Relaxed structures from a DFT study of P substituting for Ru at the coincidence interface of RuAl(110) with Si-terminated 3C-SiC(111)

They can include metastable forms and reference structures, such as a clean host or a free molecule. Learned potentials proposed many of the starting structures, and made any amorphous part.

A periodic cell (Al78C80PRu77Si80), relaxed in r2SCAN with the first 66 atoms held:
316
Lattice="-8.9482 8.4365 0 -5.9655 -12.6547 0 -0.5415 -0.1772 22.9711" pbc="T T T"
Si -8.289 -10.577 20.204
Si -5.266 -9.76 20.234
Si -10.53 -8.459 20.198
Si -4.512 -6.818 20.2
Si -12.781 -6.377 20.186
Si -9.772 -5.571 20.23
Si -6.78 -4.674 20.187
Si -14.988 -4.277 20.176
Si -3.815 -3.89 20.176
Si -11.979 -3.455 20.225
Si -9.026 -2.583 20.207
Si -6.049 -1.75 20.206
Si -3.044 -0.958 20.249
Si -11.249 -0.465 20.199
Si -8.294 0.38 20.213
Si -5.274 1.254 20.211
Si -10.504 2.497 20.154
Si -7.533 3.328 20.23
Si -9.776 5.386 20.202
Si -7.515 -7.658 20.253
C -7.003 -9.369 20.807
C -9.242 -7.257 20.842
C -3.278 -5.556 20.793
C -11.516 -5.171 20.834
C -8.513 -4.281 20.769
C -5.529 -3.414 20.829
C -2.553 -2.675 20.818
C -10.742 -2.168 20.755
C -12.961 -0.067 20.777
C -10.011 0.809 20.804
C -7.011 1.589 20.839
C -9.258 3.713 20.79
C -6.299 4.602 20.774
C -8.579 6.693 20.828
C -6.235 -6.356 20.936
C -13.73 -3.068 20.883
C -7.768 -1.312 20.882
C -4.812 -0.457 20.858
C -1.851 0.372 20.894
C -4.04 2.533 20.858
Ru -6.372 -0.106 22.499
Ru -6.388 -4.475 22.636
Ru -15.377 -4.432 22.608
Ru -3.488 -0.151 22.619
Ru -9.481 -8.559 22.699
Ru -6.478 -8.618 22.744
Ru -3.326 -4.41 22.695
Ru -9.369 -4.341 22.678
Ru -9.439 -0.077 22.74
Al -11.008 1.851 22.734
Al -10.937 -6.439 22.801
Ru -12.351 -4.352 22.76
Al -4.968 -2.362 22.795
Al -2.024 -2.256 22.817
Al -10.909 -2.214 22.808
Al -7.884 -2.237 22.832
Al -7.847 1.945 22.787
Ru -6.439 4.141 22.818
Al -7.944 6.161 22.79
Al -7.885 -10.7 22.891
Al -7.975 -6.51 22.857
Al -4.991 -6.472 22.894
Al -13.923 -2.303 22.874
Ru -12.575 -0.149 22.872
Al -4.851 2.02 22.853
Ru -9.382 3.953 22.886
Al -7.362 -4.18 1.829
Al -4.385 -4.199 1.835
Ru -5.878 -2.078 1.835
Ru -8.895 2.182 1.824
Ru -8.881 6.323 1.832
Ru -5.901 -10.545 1.912
Al -10.316 -8.409 1.906
Al -7.407 -8.407 1.862
Ru -11.855 -6.302 1.885
Ru -8.893 -6.266 1.882
Ru -5.905 -6.3 1.919
Al -13.354 -4.2 1.901
Al -10.4 -4.167 1.912
Ru -11.867 -2.055 1.886
Ru -8.865 -2.083 1.859
Ru -2.93 -2.06 1.858
Al -10.325 0.022 1.909
Al -7.372 0.032 1.861
Al -4.416 0.023 1.853
Al -1.391 0.003 1.891
Ru -11.86 2.107 1.904
Ru -5.875 2.13 1.854
Ru -2.89 2.1 1.906
Al -4.47 -8.419 1.987
Al -7.348 4.248 1.991
Al -10.447 4.256 1.955
Al -7.365 -10.539 4.042
Ru -8.852 -8.418 3.984
Ru -5.91 -8.426 4.022
Al -10.371 -6.297 3.983
Al -7.358 -6.293 3.97
Al -4.4 -6.309 4.035
Ru -14.832 -4.205 4
Ru -11.871 -4.187 3.999
Ru -8.862 -4.177 3.966
Ru -5.877 -4.178 3.96
Ru -2.938 -4.194 4.003
Al -13.341 -2.081 4.037
Al -10.372 -2.072 3.997
Al -7.374 -2.068 3.982
Al -4.392 -2.07 3.993
Al -1.432 -2.088 3.979
Ru -11.852 0.035 4.02
Ru -8.866 0.045 3.981
Ru -5.891 0.032 3.96
Ru -2.901 0.02 3.986
Al -10.36 2.14 4.014
Al -7.402 2.144 3.991
Al -4.396 2.13 4.009
Ru -8.891 4.242 4.007
Ru -5.872 4.233 3.997
Al -7.394 6.342 3.976
Ru -8.799 -6.296 6.015
Al -10.357 -8.41 6.075
Al -7.356 -8.44 6.109
Al -4.392 -8.413 6.119
Ru -11.871 -6.295 6.072
Ru -5.89 -6.305 6.142
Al -13.349 -4.192 6.132
Al -10.361 -4.187 6.062
Al -7.372 -4.169 6.057
Al -4.396 -4.195 6.111
Ru -8.884 -2.066 6.091
Ru -5.874 -2.084 6.092
Ru -2.899 -2.087 6.139
Al -10.37 0.035 6.106
Al -7.374 0.042 6.08
Al -4.396 0.027 6.069
Al -1.408 0.022 6.118
Ru -2.905 2.112 6.116
Ru -11.85 2.15 6.149
Ru -5.902 2.159 6.109
Al -10.382 4.245 6.118
Al -7.381 4.249 6.095
Ru -8.902 6.344 6.094
Ru -5.863 -10.534 6.163
Ru -11.846 -2.094 6.166
Ru -8.885 2.157 6.152
Al -10.204 -6.309 7.935
Al -7.39 -2.071 8.118
Al -7.465 6.368 8.131
Al -7.354 -10.539 8.198
Ru -8.859 -8.418 8.162
Ru -8.886 -4.18 8.154
Ru -5.918 -4.236 8.192
Al -4.387 -2.121 8.232
Ru -5.851 0.015 8.161
Ru -2.917 -0.03 8.234
Ru -8.868 0.065 8.198
Al -4.435 2.138 8.152
Al -7.35 2.154 8.244
Ru -5.877 -8.364 8.253
Al -7.411 -6.313 8.269
Al -4.398 -6.286 8.285
Ru -11.817 -4.307 8.279
Ru -14.835 -4.245 8.281
Ru -2.893 -4.18 8.278
Al -13.302 -2.082 8.285
Al -1.421 -2.093 8.298
Al -10.373 -2.046 8.253
Ru -11.863 0.085 8.255
Al -10.362 2.156 8.321
Ru -8.859 4.277 8.252
Ru -5.889 4.374 8.265
P -11.532 -6.308 9.907
Al -10.276 -8.558 10.152
Al -7.423 -8.467 10.188
Al -7.482 -4.196 10.177
Al -4.511 -4.193 10.159
Al -13.3 -4.067 10.234
Al -10.385 0.067 10.236
Al -7.266 0.081 10.182
Al -10.27 4.213 10.238
Al -7.411 4.22 10.214
Al -4.413 -8.429 10.286
Ru -9.194 -6.271 10.339
Al -10.239 -3.98 10.255
Ru -5.968 -2.09 10.253
Ru -8.774 -2.013 10.318
Al -4.429 -0.07 10.282
Al -1.468 0.011 10.263
Ru -2.869 2.061 10.277
Ru -5.891 -10.502 10.361
Ru -5.764 2.129 10.363
Ru -11.81 -2.064 10.461
Ru -8.799 2.078 10.542
Ru -11.986 2.217 10.648
Ru -6.12 -6.291 10.836
Ru -2.889 -2.311 10.874
Ru -8.749 6.587 10.917
Si -10.414 2.396 12.535
Si -8.328 -10.55 12.592
Si -5.373 -9.774 12.59
Si -4.517 -6.833 12.611
Si -12.8 -6.347 12.571
Si -9.746 -5.512 12.597
Si -12.012 -3.3 12.613
Si -9.048 -2.536 12.637
Si -6.081 -1.658 12.576
Si -11.331 -0.592 12.638
Si -5.373 1.324 12.629
Si -7.633 3.243 12.605
Si -10.569 -8.529 12.662
Si -7.594 -7.595 12.659
Si -6.798 -4.634 12.682
Si -15.025 -4.201 12.66
Si -3.867 -3.789 12.656
Si -3.134 -0.776 12.709
Si -8.352 0.476 12.654
Si -9.838 5.415 12.689
C -3.29 -5.514 13.138
C -6.293 -6.358 13.207
C -11.532 -5.08 13.166
C -2.61 -2.525 13.224
C -6.357 4.6 13.194
C -8.571 6.715 13.223
C -7.085 -9.291 13.286
C -9.321 -7.218 13.288
C -8.533 -4.242 13.293
C -5.569 -3.374 13.29
C -13.763 -2.993 13.315
C -7.801 -1.25 13.275
C -4.856 -0.39 13.292
C -13.053 -0.082 13.277
C -1.839 0.421 13.302
C -10.094 0.733 13.313
C -9.332 3.748 13.308
C -10.742 -2.18 13.408
C -7.08 1.651 13.385
C -4.078 2.495 13.358
Si -3.308 -5.543 15.108
Si -11.532 -5.096 15.11
Si -6.326 4.602 15.13
Si -7.07 -9.305 15.172
Si -9.301 -7.214 15.18
Si -6.296 -6.374 15.156
Si -8.542 -4.249 15.175
Si -5.569 -3.395 15.169
Si -13.771 -2.988 15.182
Si -2.609 -2.55 15.168
Si -10.77 -2.16 15.233
Si -7.805 -1.278 15.171
Si -4.838 -0.42 15.178
Si -13.033 -0.061 15.163
Si -1.841 0.406 15.187
Si -10.055 0.772 15.181
Si -7.066 1.657 15.22
Si -4.072 2.502 15.21
Si -9.312 3.747 15.174
Si -8.557 6.703 15.151
C -5.045 -5.11 15.737
C -6.557 -10.998 15.804
C -8.787 -8.89 15.831
C -5.808 -8.058 15.794
C -11.043 -6.786 15.761
C -8.03 -5.953 15.778
C -13.273 -4.696 15.763
C -10.28 -3.866 15.813
C -7.294 -2.984 15.796
C -4.324 -2.128 15.787
C -12.519 -1.74 15.817
C -1.343 -1.309 15.774
C -9.526 -0.894 15.833
C -6.555 -0.033 15.834
C -3.568 0.805 15.829
C -11.789 1.216 15.77
C -8.814 2.058 15.806
C -5.815 2.928 15.809
C -11.052 4.182 15.752
C -8.057 5.014 15.77
Si -6.55 -10.999 17.689
Si -8.782 -8.887 17.712
Si -5.796 -8.066 17.698
Si -11.035 -6.794 17.669
Si -8.029 -5.96 17.687
Si -5.047 -5.118 17.653
Si -13.263 -4.692 17.666
Si -10.276 -3.858 17.703
Si -7.291 -2.992 17.684
Si -4.316 -2.149 17.686
Si -12.509 -1.738 17.698
Si -1.336 -1.321 17.686
Si -9.525 -0.888 17.698
Si -6.549 -0.032 17.71
Si -3.565 0.804 17.709
Si -11.774 1.209 17.667
Si -8.79 2.055 17.686
Si -5.804 2.927 17.689
Si -11.038 4.169 17.661
Si -8.046 5.003 17.676
C -8.28 -10.594 18.325
C -5.289 -9.768 18.323
C -10.52 -8.471 18.3
C -7.514 -7.633 18.341
C -4.553 -6.798 18.301
C -12.778 -6.379 18.291
C -9.772 -5.553 18.317
C -6.774 -4.696 18.287
C -15.008 -4.266 18.292
C -3.819 -3.847 18.277
C -12.019 -3.443 18.313
C -9.013 -2.585 18.313
C -6.042 -1.73 18.321
C -3.069 -0.899 18.34
C -11.258 -0.472 18.293
C -8.281 0.369 18.325
C -5.291 1.235 18.325
C -10.529 2.475 18.272
C -7.538 3.309 18.312
C -9.782 5.421 18.289

A periodic cell (Al78C80PRu77Si80), relaxed in r2SCAN with the first 66 atoms held:
316
Lattice="-8.9482 8.4365 0 -5.9655 -12.6547 0 -0.5415 -0.1772 22.9711" pbc="T T T"
Si -8.289 -10.577 20.204
Si -5.266 -9.76 20.234
Si -10.53 -8.459 20.198
Si -4.512 -6.818 20.2
Si -12.781 -6.377 20.186
Si -9.772 -5.571 20.23
Si -6.78 -4.674 20.187
Si -14.988 -4.277 20.176
Si -3.815 -3.89 20.176
Si -11.979 -3.455 20.225
Si -9.026 -2.583 20.207
Si -6.049 -1.75 20.206
Si -3.044 -0.958 20.249
Si -11.249 -0.465 20.199
Si -8.294 0.38 20.213
Si -5.274 1.254 20.211
Si -10.504 2.497 20.154
Si -7.533 3.328 20.23
Si -9.776 5.386 20.202
Si -7.515 -7.658 20.253
C -7.003 -9.369 20.807
C -9.242 -7.257 20.842
C -3.278 -5.556 20.793
C -11.516 -5.171 20.834
C -8.513 -4.281 20.769
C -5.529 -3.414 20.829
C -2.553 -2.675 20.818
C -10.742 -2.168 20.755
C -12.961 -0.067 20.777
C -10.011 0.809 20.804
C -7.011 1.589 20.839
C -9.258 3.713 20.79
C -6.299 4.602 20.774
C -8.579 6.693 20.828
C -6.235 -6.356 20.936
C -13.73 -3.068 20.883
C -7.768 -1.312 20.882
C -4.812 -0.457 20.858
C -1.851 0.372 20.894
C -4.04 2.533 20.858
Ru -6.372 -0.106 22.499
Ru -6.388 -4.475 22.636
Ru -15.377 -4.432 22.608
Ru -3.488 -0.151 22.619
Ru -9.481 -8.559 22.699
Ru -6.478 -8.618 22.744
Ru -3.326 -4.41 22.695
Ru -9.369 -4.341 22.678
Ru -9.439 -0.077 22.74
Al -11.008 1.851 22.734
Al -10.937 -6.439 22.801
Ru -12.351 -4.352 22.76
Al -4.968 -2.362 22.795
Al -2.024 -2.256 22.817
Al -10.909 -2.214 22.808
Al -7.884 -2.237 22.832
Al -7.847 1.945 22.787
Ru -6.439 4.141 22.818
Al -7.944 6.161 22.79
Al -7.885 -10.7 22.891
Al -7.975 -6.51 22.857
Al -4.991 -6.472 22.894
Al -13.923 -2.303 22.874
Ru -12.575 -0.149 22.872
Al -4.851 2.02 22.853
Ru -9.382 3.953 22.886
Al -7.361 -4.185 1.832
Al -4.378 -4.203 1.839
Ru -5.872 -2.086 1.837
Ru -8.891 2.181 1.822
Ru -8.877 6.319 1.837
Ru -5.896 -10.546 1.905
Al -10.313 -8.413 1.906
Al -7.405 -8.41 1.863
Ru -11.848 -6.304 1.897
Ru -8.889 -6.273 1.888
Ru -5.908 -6.302 1.931
Al -13.351 -4.205 1.897
Al -10.388 -4.171 1.907
Ru -11.86 -2.06 1.882
Ru -8.859 -2.087 1.859
Ru -2.925 -2.064 1.863
Al -10.318 0.02 1.903
Al -7.363 0.027 1.86
Al -4.411 0.019 1.852
Al -1.389 0 1.89
Ru -11.856 2.106 1.901
Ru -5.87 2.128 1.853
Ru -2.888 2.096 1.901
Al -4.468 -8.419 1.983
Al -7.339 4.248 1.991
Al -10.444 4.256 1.956
Al -7.362 -10.544 4.023
Ru -8.848 -8.426 3.988
Ru -5.904 -8.423 4.019
Al -10.348 -6.309 4.013
Al -7.386 -6.302 4.016
Al -4.381 -6.31 4.034
Ru -14.827 -4.212 3.991
Ru -11.853 -4.203 3.988
Ru -8.857 -4.191 3.972
Ru -5.871 -4.193 3.961
Ru -2.923 -4.191 4.011
Al -13.323 -2.086 4.006
Al -10.36 -2.081 3.991
Al -7.367 -2.083 3.983
Al -4.38 -2.083 4.007
Al -1.413 -2.092 4.007
Ru -11.835 0.033 4.009
Ru -8.857 0.034 3.976
Ru -5.878 0.018 3.964
Ru -2.895 0.009 3.991
Al -10.348 2.14 4.014
Al -7.398 2.135 3.97
Al -4.383 2.121 4
Ru -8.879 4.241 4.005
Ru -5.86 4.232 4.004
Al -7.383 6.337 3.996
Ru -5.829 -10.532 6.104
Al -10.33 -8.433 6.089
Al -7.364 -8.435 6.106
Al -4.365 -8.402 6.101
Ru -11.848 -6.316 6.103
Ru -8.843 -6.329 6.118
Ru -5.873 -6.314 6.131
Al -13.325 -4.206 6.089
Al -10.348 -4.208 6.054
Al -7.366 -4.2 6.053
Al -4.378 -4.193 6.112
Ru -11.834 -2.078 6.135
Ru -8.877 -2.083 6.089
Ru -5.866 -2.099 6.098
Al -10.349 0.035 6.103
Al -7.369 0.013 6.081
Al -4.37 0.006 6.088
Al -1.402 0.006 6.111
Ru -8.859 2.144 6.146
Ru -5.906 2.118 6.065
Ru -2.879 2.095 6.127
Al -7.368 4.237 6.086
Al -10.349 4.25 6.12
Ru -8.854 6.342 6.138
Ru -2.879 -2.076 6.17
Ru -11.827 2.155 6.153
Al -7.268 -10.542 8.098
Ru -8.873 -4.2 8.13
Al -7.382 -2.088 8.131
Al -4.439 2.116 8.063
Ru -8.823 -8.486 8.236
Ru -5.854 -8.395 8.219
Al -10.317 -6.324 8.169
Ru -14.815 -4.232 8.212
Ru -11.815 -4.196 8.168
Ru -5.899 -4.236 8.184
Al -4.358 -2.123 8.243
Al -10.366 -2.047 8.237
Ru -5.829 -0.006 8.169
Ru -11.842 0.091 8.244
Ru -8.848 0.051 8.201
Ru -8.818 4.249 8.243
Ru -5.857 4.232 8.187
Al -7.382 -6.317 8.253
Al -4.39 -6.288 8.286
Ru -2.862 -4.196 8.265
Al -13.298 -2.075 8.267
Al -1.388 -2.108 8.306
Al -10.313 2.146 8.324
Al -7.311 2.121 8.253
Al -7.348 6.348 8.27
Ru -2.883 0.043 8.377
Al -4.447 -4.194 10.137
Al -10.394 -8.356 10.169
Al -7.282 -8.337 10.182
Al -7.508 -4.213 10.163
Al -13.26 -4.134 10.17
Al -10.288 -4.099 10.193
Al -1.29 -0.125 10.24
Al -7.255 0.022 10.188
Al -10.361 0.071 10.232
Al -10.226 4.196 10.222
Al -7.29 4.228 10.214
Ru -5.955 -10.556 10.337
Al -4.4 -8.431 10.267
Ru -5.99 -2.165 10.27
Ru -8.833 -2.058 10.297
Al -4.505 -0.23 10.318
Ru -5.562 2.057 10.347
P -2.759 2.098 10.314
Ru -11.791 -6.261 10.366
Ru -8.951 -6.347 10.393
Ru -11.83 -2.063 10.446
Ru -8.672 2.068 10.539
Ru -11.895 2.221 10.638
Ru -5.963 -6.209 10.725
Ru -8.768 6.369 10.706
Ru -2.88 -2.238 10.813
Si -10.422 2.41 12.541
Si -5.411 -9.766 12.56
Si -7.689 -7.536 12.617
Si -4.545 -6.812 12.595
Si -12.767 -6.378 12.562
Si -9.769 -5.532 12.581
Si -15.027 -4.149 12.605
Si -3.872 -3.779 12.642
Si -12.025 -3.293 12.614
Si -9.066 -2.542 12.623
Si -6.101 -1.665 12.584
Si -11.346 -0.581 12.625
Si -5.396 1.312 12.642
Si -7.651 3.246 12.629
Si -8.389 -10.52 12.704
Si -10.629 -8.478 12.692
Si -6.801 -4.625 12.66
Si -3.153 -0.804 12.71
Si -8.35 0.483 12.653
Si -9.81 5.436 12.659
C -3.308 -5.508 13.132
C -7.131 -9.257 13.245
C -6.332 -6.356 13.191
C -11.536 -5.058 13.195
C -2.597 -2.53 13.21
C -8.558 6.752 13.167
C -9.377 -7.21 13.35
C -8.544 -4.243 13.279
C -5.571 -3.37 13.293
C -13.776 -2.968 13.314
C -7.818 -1.25 13.271
C -4.868 -0.399 13.303
C -13.078 -0.068 13.251
C -1.87 0.435 13.256
C -10.098 0.742 13.303
C -9.347 3.761 13.311
C -6.398 4.581 13.269
C -10.757 -2.167 13.4
C -7.085 1.651 13.399
C -4.111 2.514 13.352
Si -6.313 -6.368 15.143
Si -3.318 -5.538 15.105
Si -11.537 -5.089 15.125
Si -13.046 -0.056 15.146
Si -8.555 6.717 15.13
Si -7.092 -9.288 15.159
Si -9.324 -7.203 15.207
Si -8.55 -4.247 15.164
Si -5.575 -3.394 15.168
Si -13.777 -2.979 15.174
Si -2.609 -2.552 15.163
Si -10.779 -2.153 15.226
Si -7.815 -1.279 15.167
Si -4.848 -0.424 15.185
Si -1.855 0.415 15.173
Si -10.061 0.777 15.175
Si -7.072 1.656 15.229
Si -4.09 2.513 15.223
Si -9.323 3.754 15.175
Si -6.346 4.598 15.162
C -5.056 -5.109 15.734
C -6.571 -10.987 15.784
C -8.801 -8.886 15.838
C -5.822 -8.054 15.78
C -11.065 -6.78 15.787
C -8.042 -5.946 15.786
C -13.281 -4.686 15.764
C -10.283 -3.857 15.815
C -7.3 -2.982 15.792
C -4.325 -2.13 15.786
C -12.529 -1.731 15.811
C -1.347 -1.299 15.751
C -9.534 -0.889 15.829
C -6.564 -0.035 15.838
C -3.579 0.809 15.822
C -11.799 1.218 15.761
C -8.822 2.063 15.805
C -5.824 2.925 15.827
C -11.061 4.184 15.754
C -8.076 5.025 15.777
Si -5.054 -5.117 17.65
Si -6.558 -10.994 17.68
Si -8.789 -8.885 17.717
Si -5.804 -8.065 17.692
Si -11.046 -6.788 17.681
Si -8.034 -5.954 17.689
Si -13.269 -4.687 17.666
Si -10.279 -3.853 17.703
Si -7.295 -2.991 17.681
Si -4.319 -2.15 17.686
Si -12.514 -1.733 17.693
Si -1.34 -1.316 17.677
Si -9.53 -0.885 17.696
Si -6.554 -0.033 17.712
Si -3.57 0.806 17.709
Si -11.78 1.21 17.661
Si -8.796 2.058 17.686
Si -5.809 2.926 17.7
Si -11.045 4.171 17.661
Si -8.058 5.01 17.678
C -8.285 -10.592 18.324
C -5.295 -9.766 18.317
C -10.526 -8.469 18.306
C -7.519 -7.631 18.34
C -4.559 -6.798 18.297
C -12.788 -6.374 18.296
C -9.777 -5.549 18.322
C -6.777 -4.694 18.288
C -15.014 -4.261 18.287
C -3.824 -3.848 18.277
C -12.024 -3.439 18.312
C -9.015 -2.581 18.314
C -6.044 -1.73 18.321
C -3.071 -0.897 18.335
C -11.263 -0.469 18.291
C -8.285 0.372 18.325
C -5.295 1.234 18.328
C -10.535 2.476 18.271
C -7.545 3.314 18.313
C -9.791 5.427 18.287
